Relaxed structures: Ir(111) on BeAl2O4(101) (olivine structure)

The metal film is strained to fit the substrate, and the learned potential PET-MAD placed it. DFT then relaxed the substrate's upper half and the film's two nearest planes, with the rest of the film rigid.

The substrate's slab alone (48 Al, 24 Be and 96 O atoms), relaxed in r2SCAN+rVV10:
168
Lattice="0 5.464 0 -20.745 0 0 0 0 31.3082" pbc="T T F"
Be -15.057 1.367 5.5
Be -4.685 1.367 5.5
O -15.195 2.772 5.797
O -4.823 2.772 5.797
O -15.195 5.427 5.797
O -4.823 5.427 5.797
O -19.424 1.366 6.188
Be -17.907 1.367 6.229
O -9.052 1.366 6.188
Be -7.535 1.367 6.229
O -19.966 4.098 6.244
O -9.594 4.098 6.244
Al -16.309 4.099 6.508
Al -5.936 4.099 6.508
O -13.003 4.099 6.742
O -2.63 4.099 6.742
Al -11.29 4.098 6.787
Al -0.918 4.098 6.787
O -17.489 0.022 6.949
O -7.116 0.022 6.949
O -17.488 2.711 6.95
O -7.116 2.711 6.95
O -12.994 1.367 6.972
O -2.621 1.367 6.972
Al -19.384 2.744 7.374
Al -14.057 2.748 7.412
Al -9.011 2.744 7.374
Al -3.685 2.748 7.412
Al -14.057 5.45 7.411
Al -3.685 5.45 7.411
Al -19.384 5.452 7.374
Al -9.011 5.452 7.374
O -10.838 2.792 7.964
O -0.466 2.792 7.964
O -15.244 4.099 7.986
O -4.872 4.099 7.986
O -10.838 5.404 7.964
O -0.466 5.404 7.964
O -15.222 1.367 8.235
O -4.85 1.367 8.235
Al -17.016 1.367 8.639
Al -11.885 1.366 8.574
Al -6.643 1.367 8.639
Al -1.513 1.366 8.574
O -18.912 1.366 8.664
O -8.539 1.366 8.664
O -19.215 4.098 8.751
O -8.842 4.098 8.751
Be -10.455 4.098 8.95
Be -0.083 4.098 8.95
O -13.25 0.082 9.176
O -2.877 0.082 9.176
O -13.249 2.651 9.176
O -2.877 2.651 9.176
Be -15.948 4.098 9.389
Be -5.576 4.098 9.389
Be -14.198 1.367 9.554
Be -3.826 1.367 9.554
O -16.91 2.829 9.787
O -6.537 2.829 9.787
O -16.91 5.368 9.787
O -6.537 5.368 9.787
Be -19.598 1.366 10.092
Be -9.226 1.366 10.092
O -10.911 1.366 10.186
O -0.539 1.366 10.186
O -11.187 4.098 10.292
O -0.815 4.098 10.292
Al -18.336 4.098 10.407
Al -13.133 4.098 10.375
Al -7.964 4.098 10.407
Al -2.761 4.098 10.375
O -14.959 4.098 10.731
O -4.587 4.098 10.731
O -14.843 1.366 10.991
O -4.471 1.366 10.991
O -19.328 0.085 11.11
O -8.955 0.085 11.11
O -19.328 2.647 11.11
O -8.955 2.647 11.11
Al -16.011 0 11.482
Al -10.825 0 11.482
Al -5.639 0 11.482
Al -0.453 0 11.482
Al -16.011 2.732 11.482
Al -10.825 2.732 11.482
Al -5.639 2.732 11.482
Al -0.453 2.732 11.482
O -12.696 2.817 11.878
O -2.324 2.816 11.884
O -12.696 5.379 11.878
O -2.325 5.38 11.884
O -17.178 4.098 11.967
O -6.795 4.098 11.975
O -17.071 1.366 12.236
O -6.69 1.366 12.235
Al -18.89 1.366 12.593
Al -13.686 1.366 12.57
Al -8.521 1.366 12.595
Al -3.319 1.366 12.574
O -10.463 1.366 12.676
O -0.086 1.366 12.678
O -10.733 4.098 12.778
O -0.364 4.098 12.776
Be -12.423 4.098 12.886
Be -2.057 4.098 12.885
O -15.109 0.095 13.17
O -4.738 0.098 13.184
O -15.109 2.637 13.17
O -4.738 2.635 13.183
Be -17.812 4.098 13.407
Be -7.452 4.098 13.412
Be -16.054 1.366 13.569
Be -5.706 1.366 13.58
O -18.786 2.828 13.803
O -8.399 2.814 13.789
O -18.786 5.369 13.804
O -8.399 5.382 13.79
Be -11.204 1.366 14.02
Be -0.817 1.367 14.023
O -12.813 1.366 14.225
O -2.424 1.366 14.23
Al -14.999 4.098 14.337
O -13.109 4.098 14.31
Al -4.636 4.098 14.332
O -2.736 4.098 14.315
Al -20.142 4.098 14.367
Al -9.773 4.098 14.397
O -16.796 4.098 14.689
O -6.427 4.098 14.731
O -0.425 0.049 15.015
O -10.818 0.058 15.007
O -16.767 1.366 14.952
O -6.406 1.366 14.983
O -10.818 2.674 15.007
O -0.426 2.685 15.014
Al -17.929 0.035 15.533
Al -17.929 2.696 15.532
Al -12.658 0.01 15.608
Al -7.598 0.016 15.555
Al -2.265 0.012 15.606
Al -12.657 2.722 15.608
Al -7.598 2.716 15.554
Al -2.265 2.722 15.606
O -14.551 2.752 16.006
O -4.157 2.752 16.028
O -8.659 4.098 15.994
O -14.551 5.444 16.006
O -4.158 5.445 16.029
O -18.893 4.098 16.131
Al -20.723 1.364 16.183
O -19.02 1.366 16.183
Al -10.368 1.366 16.181
O -8.653 1.366 16.222
Al -15.742 1.366 16.48
Al -5.348 1.368 16.466
O -12.061 1.366 16.73
O -1.668 1.367 16.727
Be -14.161 4.098 16.75
Be -3.742 4.1 16.748
O -12.632 4.098 16.794
O -2.223 4.099 16.79
O -16.859 0.025 17.129
O -16.858 2.707 17.129
O -6.459 0.036 17.17
O -6.458 2.696 17.17
Be -17.317 4.097 17.327
Be -6.598 4.098 17.47

The substrate's slab alone (48 Al, 24 Be and 96 O atoms), relaxed in r2SCAN+rVV10:
168
Lattice="0 5.464 0 -20.745 0 0 0 0 31.3082" pbc="T T F"
Be -15.057 1.367 5.5
Be -4.685 1.367 5.5
O -15.195 2.772 5.797
O -4.823 2.772 5.797
O -15.195 5.427 5.797
O -4.823 5.427 5.797
O -19.424 1.366 6.188
Be -17.907 1.367 6.229
O -9.052 1.366 6.188
Be -7.535 1.367 6.229
O -19.966 4.098 6.244
O -9.594 4.098 6.244
Al -16.309 4.099 6.508
Al -5.936 4.099 6.508
O -13.003 4.099 6.742
O -2.63 4.099 6.742
Al -11.29 4.098 6.787
Al -0.918 4.098 6.787
O -17.489 0.022 6.949
O -7.116 0.022 6.949
O -17.488 2.711 6.95
O -7.116 2.711 6.95
O -12.994 1.367 6.972
O -2.621 1.367 6.972
Al -19.384 2.744 7.374
Al -14.057 2.748 7.412
Al -9.011 2.744 7.374
Al -3.685 2.748 7.412
Al -14.057 5.45 7.411
Al -3.685 5.45 7.411
Al -19.384 5.452 7.374
Al -9.011 5.452 7.374
O -10.838 2.792 7.964
O -0.466 2.792 7.964
O -15.244 4.099 7.986
O -4.872 4.099 7.986
O -10.838 5.404 7.964
O -0.466 5.404 7.964
O -15.222 1.367 8.235
O -4.85 1.367 8.235
Al -17.016 1.367 8.639
Al -11.885 1.366 8.574
Al -6.643 1.367 8.639
Al -1.513 1.366 8.574
O -18.912 1.366 8.664
O -8.539 1.366 8.664
O -19.215 4.098 8.751
O -8.842 4.098 8.751
Be -10.455 4.098 8.95
Be -0.083 4.098 8.95
O -13.25 0.082 9.176
O -2.877 0.082 9.176
O -13.249 2.651 9.176
O -2.877 2.651 9.176
Be -15.948 4.098 9.389
Be -5.576 4.098 9.389
Be -14.198 1.367 9.554
Be -3.826 1.367 9.554
O -16.91 2.829 9.787
O -6.537 2.829 9.787
O -16.91 5.368 9.787
O -6.537 5.368 9.787
Be -19.598 1.366 10.092
Be -9.226 1.366 10.092
O -10.911 1.366 10.186
O -0.539 1.366 10.186
O -11.187 4.098 10.292
O -0.815 4.098 10.292
Al -18.336 4.098 10.407
Al -13.133 4.098 10.375
Al -7.964 4.098 10.407
Al -2.761 4.098 10.375
O -14.959 4.098 10.731
O -4.587 4.098 10.731
O -14.843 1.366 10.991
O -4.471 1.366 10.991
O -19.328 0.085 11.11
O -8.955 0.085 11.11
O -19.328 2.647 11.11
O -8.955 2.647 11.11
Al -16.011 0 11.482
Al -10.825 0 11.482
Al -5.639 0 11.482
Al -0.453 0 11.482
Al -16.011 2.732 11.482
Al -10.825 2.732 11.482
Al -5.639 2.732 11.482
Al -0.453 2.732 11.482
O -12.699 2.817 11.882
O -2.326 2.817 11.882
O -12.699 5.379 11.882
O -2.326 5.379 11.882
O -17.17 4.098 11.974
O -6.797 4.098 11.974
O -17.064 1.366 12.234
O -6.691 1.366 12.234
Al -18.89 1.366 12.592
Al -13.69 1.366 12.571
Al -8.517 1.366 12.592
Al -3.318 1.366 12.571
O -10.462 1.366 12.673
O -0.09 1.366 12.673
O -10.735 4.098 12.779
O -0.362 4.098 12.779
Be -12.423 4.098 12.885
Be -2.051 4.098 12.885
O -15.115 0.096 13.182
O -4.743 0.096 13.182
O -15.115 2.635 13.182
O -4.743 2.635 13.182
Be -17.821 4.098 13.411
Be -7.448 4.098 13.411
Be -16.077 1.366 13.579
Be -5.704 1.366 13.579
O -18.771 2.813 13.788
O -8.398 2.813 13.788
O -18.771 5.382 13.788
O -8.398 5.382 13.788
Be -11.197 1.366 14.017
Be -0.825 1.366 14.017
O -12.81 1.365 14.226
O -2.438 1.365 14.226
Al -15.007 4.098 14.331
O -13.112 4.098 14.312
Al -4.634 4.098 14.331
O -2.739 4.098 14.312
Al -20.137 4.098 14.392
Al -9.764 4.098 14.392
O -16.8 4.098 14.732
O -6.428 4.098 14.732
O -10.812 0.06 15.002
O -0.439 0.06 15.002
O -16.777 1.365 14.983
O -6.405 1.365 14.983
O -10.812 2.672 15.002
O -0.439 2.672 15.002
Al -17.965 0.014 15.556
Al -12.638 0.012 15.6
Al -7.592 0.014 15.556
Al -2.265 0.012 15.6
Al -17.965 2.717 15.556
Al -12.638 2.719 15.6
Al -7.592 2.717 15.556
Al -2.265 2.719 15.6
O -14.534 2.753 16.027
O -4.161 2.753 16.027
O -19.032 4.098 15.992
O -8.659 4.098 15.992
O -14.534 5.442 16.026
O -4.161 5.442 16.026
Al -20.73 1.366 16.178
O -19.018 1.365 16.224
Al -10.357 1.366 16.178
O -8.646 1.365 16.224
Al -15.714 1.365 16.463
Al -5.342 1.365 16.463
O -12.051 1.365 16.728
O -1.679 1.365 16.728
Be -14.112 4.097 16.744
Be -3.74 4.097 16.744
O -12.595 4.097 16.785
O -2.223 4.097 16.785
O -16.831 0.036 17.171
O -6.458 0.036 17.171
O -16.831 2.694 17.171
O -6.458 2.694 17.171
Be -16.961 4.097 17.471
Be -6.588 4.097 17.471

The strained film alone (72 Ir atoms), relaxed in r2SCAN+rVV10:
72
Lattice="0 5.464 0 -20.745 0 0 0 0 31.3082" pbc="T T F"
Ir -16.629 0.195 19.629
Ir -12.019 0.499 19.629
Ir -7.409 0.802 19.629
Ir -2.799 1.106 19.629
Ir -18.934 1.409 19.629
Ir -14.324 1.713 19.629
Ir -9.714 2.016 19.629
Ir -5.104 2.32 19.629
Ir -0.494 2.624 19.629
Ir -16.629 2.927 19.629
Ir -12.019 3.231 19.629
Ir -7.409 3.534 19.629
Ir -2.799 3.838 19.629
Ir -18.934 4.141 19.629
Ir -14.324 4.445 19.629
Ir -9.714 4.748 19.629
Ir -5.104 5.052 19.629
Ir -0.494 5.356 19.629
Ir -19.692 0.031 21.811
Ir -15.082 0.334 21.811
Ir -10.472 0.638 21.811
Ir -5.862 0.942 21.811
Ir -1.252 1.245 21.811
Ir -17.387 1.549 21.811
Ir -12.777 1.852 21.811
Ir -8.167 2.156 21.811
Ir -3.557 2.459 21.811
Ir -19.692 2.763 21.811
Ir -15.082 3.066 21.811
Ir -10.472 3.37 21.811
Ir -5.862 3.674 21.811
Ir -1.252 3.977 21.811
Ir -17.387 4.281 21.811
Ir -12.777 4.584 21.811
Ir -8.167 4.888 21.811
Ir -3.557 5.191 21.811
Ir -18.148 0.163 23.99
Ir -13.538 0.467 23.99
Ir -8.928 0.77 23.99
Ir -4.318 1.074 23.99
Ir -20.453 1.377 23.99
Ir -15.843 1.681 23.99
Ir -11.233 1.984 23.99
Ir -6.623 2.288 23.99
Ir -2.013 2.592 23.99
Ir -18.148 2.895 23.99
Ir -13.538 3.199 23.99
Ir -8.928 3.502 23.99
Ir -4.318 3.806 23.99
Ir -20.453 4.109 23.99
Ir -15.843 4.413 23.99
Ir -11.233 4.716 23.99
Ir -6.623 5.02 23.99
Ir -2.013 5.324 23.99
Ir -16.611 0.264 26.204
Ir -12.001 0.568 26.204
Ir -7.391 0.871 26.204
Ir -2.781 1.175 26.204
Ir -18.916 1.478 26.204
Ir -14.306 1.782 26.204
Ir -9.696 2.086 26.204
Ir -5.086 2.389 26.204
Ir -0.476 2.693 26.204
Ir -16.611 2.996 26.204
Ir -12.001 3.3 26.204
Ir -7.391 3.603 26.204
Ir -2.781 3.907 26.204
Ir -18.916 4.21 26.204
Ir -14.306 4.514 26.204
Ir -9.696 4.818 26.204
Ir -5.086 5.121 26.204
Ir -0.476 5.425 26.204
